Relaxed structures: amorphous Ti69Al23Ta8 oxide

A learned potential made each cell by melting and quenching, and DFT then relaxed it at 0 K.

A cell of the glass, with its volume free (Al7O64Ta3Ti23), relaxed in r2SCAN+rVV10:
97
Lattice="10.2514 0 0 0 10.2514 0 0 0 10.2514" pbc="T T T"
Ti 6.423 5.288 0.098
Ti 8.511 2.644 0.194
Ti 5.885 -0.001 0.383
O 4.513 1.352 0.478
Ta 1.085 0.437 0.749
O 9.503 0.998 0.657
O 1.872 6.577 0.782
O 9.719 7.107 0.876
O 7.591 9.373 0.92
O 6.904 1.477 1.068
O 7.596 4.103 1.171
O 6.899 6.783 1.181
Ti 3.39 5.253 1.271
Ti 5.162 2.906 1.483
Al 3.765 8.787 1.565
O 5.234 5.049 1.799
Ti 8.256 7.878 1.806
O 3.525 3.387 1.87
O 5.245 9.622 2.04
O 2.417 9.837 1.951
O 0.368 4.542 2.104
Ti 8.212 0.58 2.223
Ti 0.717 6.358 2.206
O 4.041 7.215 2.266
O 1.293 1.689 2.564
O 8.816 2.386 2.606
O 9.403 9.389 2.676
Ti 5.878 6.519 2.926
Al 7.699 3.823 3.036
O 2.595 5.456 3.04
O 6.136 2.99 3.217
Ti 0.248 3.154 3.161
O 6.806 8.095 3.245
O 9.334 6.893 3.396
O 1.459 7.644 3.399
O 4.38 1.175 3.502
O 7.154 0.472 3.668
Ti 2.594 0.663 3.68
O 7.168 5.447 3.663
Al 3.163 7.231 3.974
Ta 5.582 9.677 4.099
Ti 10.249 8.605 4.183
O 3.661 9.031 4.161
O 9.079 4.159 4.269
O 0.953 10.102 4.491
Al 2.748 4.615 4.614
O 4.884 6.575 4.586
O 1.303 3.619 4.653
Al 8.666 5.861 4.742
Ti 5.279 2.399 4.824
O 4.094 3.653 5.023
O 2.609 1.229 5.428
O 2.58 6.194 5.415
O 6.191 8.558 5.563
O 9.074 8.583 5.569
O 5.357 0.575 5.704
O 9.381 2.076 5.803
O 6.603 2.896 6.008
Ti 10.249 3.585 6.12
O 10.175 5.812 6.051
O 1.502 8.289 6.139
O 7.64 6.279 6.194
Ti 5.751 6.719 6.277
Ta 1.692 10.137 6.498
O 7.702 0.41 6.967
Ti 7.935 2.284 6.998
Ti 1.54 6.537 6.959
O 5.245 5.271 7.24
Ti 6.097 9.604 7.188
O 8.821 4.074 7.268
Ti 8.947 9.166 7.269
O 0.141 0.142 7.487
O 1.048 2.978 7.464
O 4.861 7.903 7.488
O 2.584 5 7.585
Ti 8.818 5.929 7.741
O 3.059 10.14 7.773
O 3.986 2.637 8.034
O 7.348 8.507 7.971
O 9.766 7.672 8.164
Ti 4.122 4.465 8.446
O 2.214 7.418 8.53
O 0.361 5.621 8.712
O 5.551 0.278 8.756
Ti 3.768 1.163 8.95
O 7.784 2.351 8.884
Ti 1.196 3.966 8.988
O 7.57 5.708 9.008
Al 3.923 7.621 8.954
O 4.53 6.096 9.736
Al 0.712 7.35 9.654
O 2.035 1.444 9.787
O 10.09 3.389 10.042
O 5.427 3.739 9.959
O 2.713 4.298 9.991
O 4.206 8.877 10.138
O 0.878 9.096 10.149

A cell of the glass, with its volume free (Al8O63Ta2Ti23), relaxed in r2SCAN+rVV10:
96
Lattice="10.2999 0 0 0 10.2999 0 0 0 10.2999" pbc="T T T"
O 8.891 4.617 0.019
O 9.72 7.07 0.094
O 8.578 9.719 0.112
O 9.001 1.865 0.24
Ti 4.889 9.051 0.247
Al 2.952 6.231 0.368
Ti 10.107 8.778 0.416
O 3.736 0.338 0.556
O 6.491 4.61 1.219
O 6.182 10.085 1.154
O 4.344 5.571 1.255
O 1.262 1.258 1.445
Ti 8.023 0.79 1.516
O 1.66 6.228 1.522
Ti 5.006 1.496 1.609
Ti 8.297 4.958 1.716
O 6.78 2.033 1.789
O 5.108 7.918 1.788
O 3.97 2.76 2.245
O 7.586 6.532 2.166
O 10.292 9.102 2.17
O 10.219 4.156 2.327
Ti 5.736 6.095 2.449
O 9.192 1.344 2.806
O 7.875 9.327 2.913
Ti 0.805 0.556 3.047
Ti 1.05 5.445 2.965
Ti 6.044 9.119 2.967
O 4.835 0.279 3.143
O 7.996 3.95 3.263
O 2.235 9.938 3.368
Al 9.49 2.957 3.628
O 9.916 6.681 3.606
Al 9.33 8.461 3.6
Al 4.049 3.531 3.816
O 2.42 4.501 3.784
O 5.387 4.76 3.809
O 5.98 7.356 3.931
O 0.667 2.096 4.366
O 5.62 2.3 4.382
O 0.189 9.323 4.709
Ti 6.82 3.57 4.754
Al 4.957 0.666 4.934
O 2.304 7.353 4.862
O 6.095 9.576 4.936
O 0.061 4.456 4.967
Al 2.042 9.14 4.957
O 8.445 2.499 5.147
O 3.264 2.663 5.182
Al 1.691 3.561 5.238
Ti 9.315 5.937 5.268
O 8.516 7.961 5.301
Ti 6.667 7.927 5.544
O 7.658 5.262 5.554
O 3.321 10.294 5.573
Ti 9.741 1.913 6.331
O 0.075 6.772 6.533
Ti 2.071 6.768 6.528
Al 9.937 8.85 6.474
O 6.291 3.468 6.642
O 2.28 4.904 6.578
O 5.811 6.583 6.584
O 5.037 1.181 6.702
Ti 3.06 1.452 6.739
O 9.398 0.265 6.752
O 1.307 2.517 6.782
O 1.482 8.881 6.776
O 3.582 7.535 7.326
O 6.645 8.751 7.276
Ti 6.806 5.159 7.486
O 9.049 2.785 7.807
O 3.744 2.859 7.913
O 8.333 5.883 7.973
Ti 5.291 7.622 8.138
Ta 5.734 2.234 8.181
O 9.246 8.455 8.16
O 2.493 0.505 8.269
Ti 2.215 3.968 8.27
Ti 2.583 8.831 8.45
O 6.922 0.843 8.644
O 0.501 4.762 8.623
O 1.463 7.15 8.58
Ti 9.984 6.52 8.656
O 4.46 9.353 8.658
Ti 7.661 9.391 8.722
O 6.656 3.824 8.931
O 5.551 5.904 8.911
O 1.349 2.606 9.517
Ta 9.746 3.171 9.492
O 3.172 4.876 9.515
O 6.443 8.285 9.641
O 1.33 9.519 9.931
O 4.984 2.531 10.048
O 3.469 7.779 10.051
Ti 2.107 0.928 10.199
Ti 5.24 4.447 10.192

A cell of the glass, with its volume free (Al7O64Ta3Ti23), relaxed in r2SCAN+rVV10:
97
Lattice="10.2366 0 0 0 10.2366 0 0 0 10.2366" pbc="T T T"
O 9.518 1.247 0.057
Ta 0.833 10.157 0.057
O 3.911 5.287 0.301
Ti 3.052 3.647 0.519
Ti 3.167 7.238 0.563
O 4.833 0.051 0.652
Al 0.417 5.543 0.68
O 2.272 8.983 0.694
O 9.777 9.154 0.829
Ti 8.139 0.177 0.965
O 7.579 6.816 0.953
O 6.94 1.661 1.06
O 4.75 2.854 1.21
O 1.929 1.102 1.29
O 6.777 4.383 1.284
O 1.7 6.398 1.565
Ti 3.521 10.052 1.802
O 9.536 4.972 1.872
O 3.949 8.2 2.168
O 2.315 3.493 2.264
Ti 6.249 2.979 2.373
Ta 7.874 5.564 2.427
O 8.065 9.924 2.711
Ti 1.122 2.005 2.847
O 9.56 2.345 2.777
O 3.955 0.713 3.318
Al 1.926 6.496 3.292
O 6.369 6.743 3.278
O 8.801 7.15 3.314
O 0.474 0.275 3.435
O 3.592 5.872 3.461
O 4.835 3.453 3.631
Ti 4.773 7.393 3.65
O 7.257 4.241 3.753
O 1.876 8.161 3.77
O 6.832 1.744 3.901
Ti 7.603 8.354 3.915
O 5.792 9.109 3.881
Ti 8.703 1.201 3.961
Ti 3.063 4.055 4.131
O 1.296 5.265 4.353
O 1.871 2.487 4.492
Ti 5.154 0.44 4.739
Ta 0.558 9.058 4.737
O 8.841 9.536 4.993
Ti 5.978 3.693 5.193
O 9.535 1.763 5.441
O 4.641 7.344 5.478
O 0.013 7.438 5.569
O 7.348 7.727 5.703
O 3.848 4.153 5.751
O 3.975 9.901 5.806
Ti 0.098 5.621 5.863
O 6.653 0.071 6.059
O 5.206 2.135 6.123
O 1.187 10.18 6.076
O 6.219 5.175 6.229
Ti 0.935 2.036 6.27
O 7.436 3.056 6.392
O 0.71 3.835 6.428
O 8.692 5.314 6.457
Ti 5.83 6.932 6.679
O 2.427 7.808 6.796
Ti 7.987 9.122 6.879
O 2.762 1.725 6.997
Ti 2.743 9.52 7.098
Ti 6.775 1.492 7.218
Ti 3.811 3.055 7.471
O 0.832 5.992 7.585
O 8.442 0.603 7.714
Ti 7.693 4.41 7.722
Al 2.733 6.262 7.716
O 4.493 6.339 7.887
O 6.469 8.414 7.947
O 2.674 4.44 7.954
O 9.072 8.116 8.01
O 0.591 2.078 8.175
Al 0.864 4.053 8.277
Al 0.498 7.547 8.531
O 5.621 0.915 8.601
O 5.447 3.913 8.645
O 9.295 3.96 8.587
O 1.034 9.338 8.614
O 3.758 9.386 8.592
Al 9.132 2.068 8.764
O 7.01 5.964 8.77
O 7.399 2.582 8.862
O 2.183 7.03 9.279
O 3.596 2.47 9.407
Al 5.268 5.662 9.359
Ti 5.328 9.223 9.381
Ti 8.003 7.414 9.604
Ti 5.65 2.333 9.83
O 9.81 6.69 9.846
O 1.273 4.234 10.072
O 4.98 7.47 10.092
O 7.292 9.23 10.144

A cell of the glass, with its volume free (Al9O67Ta3Ti23), relaxed in r2SCAN+rVV10:
102
Lattice="10.5765 0 0 0 10.5765 0 0 0 10.5765" pbc="T T T"
Ti 6.227 1.37 0.323
O 7.7 4.671 0.498
Ti 5.784 4.769 0.565
O 1.642 8.42 0.624
O 4.409 1.134 0.67
Ti 0.556 1.708 0.709
O 9.801 6.378 0.731
O 6.495 7.904 0.71
Ti 2.773 9.887 0.721
O 10.272 3.534 0.751
O 4.366 6.515 0.784
O 2.081 2.693 0.924
Ti 8.491 3.123 1.237
O 4.196 3.913 1.332
O 1.854 5.435 1.369
O 9.513 9.084 1.432
O 6.922 10.558 1.513
Ti 7.69 8.922 1.726
O 1.131 0.19 1.788
Ta 10.566 5.167 1.923
O 9.556 1.405 2.053
O 6.931 2.425 2.087
Al 5.451 7.184 2.175
O 6.022 5.494 2.44
O 3.62 9.853 2.357
Ti 2.918 4.325 2.532
Ti 10.241 10.275 2.742
O 9.08 4.138 2.921
O 6.823 8.003 3.065
Ti 7.142 0.976 3.233
O 1.165 3.802 3.168
O 3.203 2.638 3.394
O 0.089 6.367 3.356
O 4.283 7.699 3.482
O 8.249 9.955 3.608
O 5.388 0.786 3.669
O 3.744 5.272 3.961
O 0.337 8.984 4.021
Ti 4.14 9.685 4.027
Al 5.56 5.06 4.086
O 0.511 0.887 4.419
Al 9.083 3.331 4.481
Ta 1.591 2.481 4.574
O 5.708 3.41 4.605
O 7.982 1.912 4.652
Al 7.422 8.626 4.663
O 3.011 0.605 4.831
Ti 4.403 2.012 4.751
O 8.585 7.227 4.779
Ti 3.408 7.009 5.019
Ta 10.561 7.226 5.049
O 5.742 9.276 5.035
O 2.775 8.832 5.116
O 0.071 3.408 5.311
O 6.255 6.025 5.356
O 1.72 6.504 5.469
Ti 1.344 10.068 5.497
O 8.097 4.133 5.694
Al 6.891 2.781 5.93
O 2.874 2.899 5.931
Al 7.973 5.906 5.907
O 5.471 1.615 6.16
O 9.834 5.902 6.35
O 10.48 8.727 6.4
O 4.487 7.388 6.458
O 7.589 8.726 6.517
Al 5.695 8.842 6.799
O 1.348 0.28 7.084
Ti 10.3 4.192 7.247
O 4.533 4.603 7.223
O 9.686 2.456 7.425
O 4.735 10.161 7.454
O 1.396 4.12 7.633
O 7.36 5.875 7.589
Ti 5.425 6.077 7.559
O 7.062 2.352 7.678
Al 3.103 3.644 7.688
Ti 9.112 8.837 7.723
Ti 5.28 1.146 7.981
O 8.714 10.519 8.064
O 6.009 7.994 8.348
O 3.764 2.142 8.501
Ti 8.58 1.685 8.567
Al 0.912 0.197 8.787
O 9.33 4.685 8.812
O 3.856 6.74 8.87
O 0.167 9.189 9.013
O 8.893 7.529 9.108
O 6.342 0.478 9.374
Ti 8.116 5.816 9.354
O 3.09 4.309 9.51
O 1.159 6.526 9.461
O 10.393 1.329 9.639
O 6.075 5.743 9.579
Ti 5.121 7.777 9.892
O 2.11 0.566 10.043
Ti 2.762 5.97 10.127
O 5.619 3.097 10.24
Ti 0.184 7.804 10.277
O 4.104 9.175 10.279
O 8.059 2.094 10.367
Ti 3.611 2.574 10.467

A cell of the glass, with its volume free (Al8O65Ta2Ti24), relaxed in r2SCAN+rVV10:
99
Lattice="10.3319 0 0 0 10.3319 0 0 0 10.3319" pbc="T T T"
O 9.74 1.562 0.315
O 7.07 2.823 0.297
O 6.308 6.022 0.255
O 0.601 5.409 0.532
O 4.22 9.573 0.471
Al 3.634 0.999 0.608
Ti 2.286 4.416 0.563
O 9.019 7.36 0.706
O 0.373 9.426 0.69
Ti 8.057 1.229 0.801
O 3.377 2.838 0.763
Al 7.274 4.49 0.794
O 7.833 9.744 1.333
Al 0.766 0.942 1.432
Ti 2.67 8.483 1.446
O 5.03 1.519 1.792
Al 5.458 6.279 1.793
O 2.445 0.085 2.013
O 1.041 2.645 2.021
O 5.604 4.513 1.985
Ti 9.768 5.96 1.984
O 4.046 7.319 2.012
Ti 9.238 8.926 1.958
O 8.4 4.879 2.095
O 1.438 7.377 2.191
Ti 4.365 3.213 2.407
O 2.901 4.623 2.414
O 7.669 1.633 2.613
O 10.069 0.217 2.746
O 6.348 7.234 2.987
O 9.148 7.405 3.12
Ti 6.164 1.046 3.334
O 0.62 5.21 3.316
O 4.831 9.893 3.394
O 2.989 2.146 3.672
Ta 1.434 3.469 3.669
Ti 2.237 6.415 3.701
Ti 2.984 0.298 3.933
Ti 4.812 8.071 3.89
O 5.5 2.711 3.95
O 2.86 8.514 3.954
O 8.168 9.465 4.009
Al 7.667 7.696 4.161
O 4.044 6.405 4.512
Ti 9.638 0.114 4.599
O 0.011 2.693 4.596
O 1.284 0.01 4.746
O 2.555 4.474 4.975
O 1.312 6.942 5.134
O 6.337 0.822 5.238
O 6.099 8.291 5.198
O 8.022 6.524 5.439
O 3.587 0.11 5.65
O 7.805 3.482 5.684
Ti 1.716 8.627 5.68
O 10.006 8.829 5.66
Ti 6.022 2.719 5.81
Al 3.982 5.148 5.783
O 5.676 4.608 5.931
O 9.048 1.091 6.086
Al 6.303 9.684 6.218
Ti 9.573 2.956 6.3
Ti 7.558 5.247 6.506
O 4.328 2.451 6.692
O 3.159 8.082 6.697
O 1.008 2.691 6.998
O 9.334 4.678 7.217
O 7.778 9.496 7.17
Ti 3.753 0.865 7.283
Ti 9.468 8.629 7.385
O 6.764 1.933 7.467
O 3.787 5.675 7.459
O 5.157 9.862 7.552
O 1.053 8.448 7.728
O 2.023 0.515 7.919
Al 8.216 0.813 7.875
O 6.718 6.086 7.991
O 9.193 2.313 8.213
Ti 2.713 7.176 8.198
O 1.299 5.977 8.275
O 9.208 7.094 8.319
O 9.819 10.205 8.506
Ta 0.69 1.929 8.672
Ti 5.071 5.659 8.844
Ti 10.23 5.142 8.936
O 5.436 3.911 8.958
O 4.513 7.601 8.962
Ti 6.019 2.214 9.138
O 4.469 1.186 9.274
Ti 5.316 9.217 9.349
Ti 1.145 9.527 9.349
O 1.148 3.571 9.441
O 7.234 0.672 9.473
Ti 7.881 6.913 9.648
O 6.871 8.417 9.656
O 8.49 5.048 9.812
O 2.261 8.159 9.918
O 3.463 5.457 10.097
O 1.796 0.936 10.18

A cell of the glass, with its volume free (Al7O64Ta3Ti23), relaxed in r2SCAN+rVV10:
97
Lattice="10.1744 0 0 0 10.1744 0 0 0 10.1744" pbc="T T T"
Ti 7.908 10.035 0.067
Al 5.035 7.058 0.263
O 0.406 3.471 0.392
Ti 9.099 4.834 0.523
O 1.062 9.995 0.706
Al 9.619 1.996 1.03
O 0.227 6.334 1.012
O 8.813 8.55 1.015
O 3.71 3.201 1.081
O 4.056 8.306 1.221
O 5.584 1.71 1.273
O 8.353 3.201 1.493
O 7.81 5.591 1.55
O 6.588 9.324 1.565
O 8.316 0.788 1.76
Ti 4.94 9.974 1.843
O 5.333 6.49 1.95
O 3.137 0.773 2.522
O 0.505 1.703 2.459
Ti 7.091 2.246 2.461
O 1.985 8.196 2.609
Ta 1.368 10.005 2.552
Ti 4.121 2.399 2.727
Ti 0.895 6.178 2.716
O 2.701 5.764 2.804
O 6.16 3.817 2.882
Ti 6.712 5.772 2.923
Ti 3.799 7.465 2.916
Ti 8.155 9.01 2.864
O 0.162 4.582 2.995
O 9.888 9.344 3.217
O 5.506 1.068 3.42
O 2.537 3.257 3.4
Al 0.803 3.052 3.529
O 7.864 7.277 3.501
O 4.73 8.944 3.581
O 7.762 2.431 4.259
Ti 3.329 4.777 4.301
O 4.728 6.054 4.288
O 0.385 6.888 4.317
O 7.53 9.937 4.332
O 4.553 3.351 4.558
O 7.202 5.166 4.778
O 2.919 7.602 4.91
O 1.456 9.935 4.935
Ti 5.855 9.945 4.996
O 0.244 2.518 5.102
Ti 6.416 3.555 5.127
O 6.269 7.876 5.259
Ti 1.139 8.049 5.411
Al 8.804 2.089 5.633
O 2.115 4.771 5.617
Ti 7.979 6.805 5.612
Ti 4.591 7.376 5.789
O 5.639 1.556 5.852
O 2.72 2.003 6.036
O 9.222 8.188 6.051
Ti 1.208 1.036 6.232
O 9.32 5.461 6.288
O 4.522 9.233 6.365
O 9.39 0.736 6.558
Ti 4.313 2.48 6.679
O 5.362 4.124 6.701
O 7.723 2.896 6.769
Ta 0.791 5.06 6.928
O 1.423 7.038 6.968
O 6.827 9.683 6.963
O 7.092 6.615 7.146
Al 8.577 9.459 7.077
O 4.102 6.351 7.235
O 1.524 0.054 7.741
O 0.761 3.209 7.671
O 4.348 1.175 8.03
Ta 5.264 9.659 8.184
Ti 4.895 4.966 8.435
O 3.571 3.601 8.506
Al 2.621 6.961 8.48
Ti 7.59 2.565 8.624
O 3.582 8.623 8.56
O 1.521 5.351 8.71
Al 7.283 6.892 8.817
O 8.785 8.96 8.774
O 5.891 3.159 9.108
O 6.63 0.667 9.175
Ti 1.7 3.39 9.228
O 8.409 4.016 9.175
O 8.888 6.402 9.323
Ti 2.327 9.889 9.35
O 1.465 8.052 9.414
O 6.122 8.205 9.357
O 8.926 1.407 9.625
O 2.337 1.714 9.605
O 6.144 5.762 9.557
O 3.757 6.136 9.626
Ti 4.404 2.145 9.896
Ti 9.923 7.779 9.979
O 4.211 0.198 10.166
